Trigonal Cd4Al3GaBi4Te4 from first principles

This crystal was modelled from CdGaSbTe (R3m; itself a constructed crystal) by replacing Sb by Bi, then replacing 75% of the Ga by Al in an ordered pattern.

How was it computed?
VASP relaxed the cell in r2SCAN, with PBE PAW potentials (Al, Ga_d, Cd, Te, Bi_d), a 450 eV cutoff, Gaussian smearing of 0.1 eV. That geometry also served for the hybrid HSE06 (VASP). A copy was also relaxed with PBEsol (GPAW) and the machine-learned potential SevenNet-0.

Computing times, on virtual CPUs of a shared Intel Xeon server
Method | k-points | One run
r2SCAN (VASP) | 5×5×5 | not given
PBEsol (GPAW) | 5×5×5 | 4.4 min on 6 CPUs
HSE06 (VASP) | 3×3×3 | not given
SevenNet-0 | n/a | under 1 s on 1 CPU
One run is the wall time to compute the 16-atom cell from scratch, at fixed geometry with those k-points, plus any analysis of its bands, orbitals and charges, which differs between methods.

Spin-orbit coupling is left out of the properties listed below, though the crystal holds Bi and Te.

Where are the atoms?
The crystal is trigonal, R3m (No. 160, hexagonal axes), with a = 9.085 Å, c = 22.535 Å. Its sites are Al 9b (0.3342, 0.1671, 0.1686); Ga 3a (0, 0, 0.5052); Cd 9b (0.0029, 0.5015, 0.0018), 3a (0, 0, 0.0016); Bi 3a (0, 0, 0.8744), 9b (0.1657, 0.3315, 0.2080); Te 9b (0.3339, 0.1669, 0.0505), 3a (0, 0, 0.3856).

What is known of its stability?
At 0 K, SevenNet-0 finds no imaginary vibration at the zone centre.

What does the calculation predict?
Band gap (eV): r2SCAN gives 0.00, HSE06 gives 0.20, PBEsol gives 0.00
Formation energy (eV/atom): r2SCAN gives −0.278, PBEsol gives −0.150, SevenNet-0 gives −0.214
Volume per atom (Å³): r2SCAN gives 33.56, PBEsol gives 32.78, SevenNet-0 gives 35.17
Bulk modulus (GPa): SevenNet-0 gives 35

It has no band gap in r2SCAN.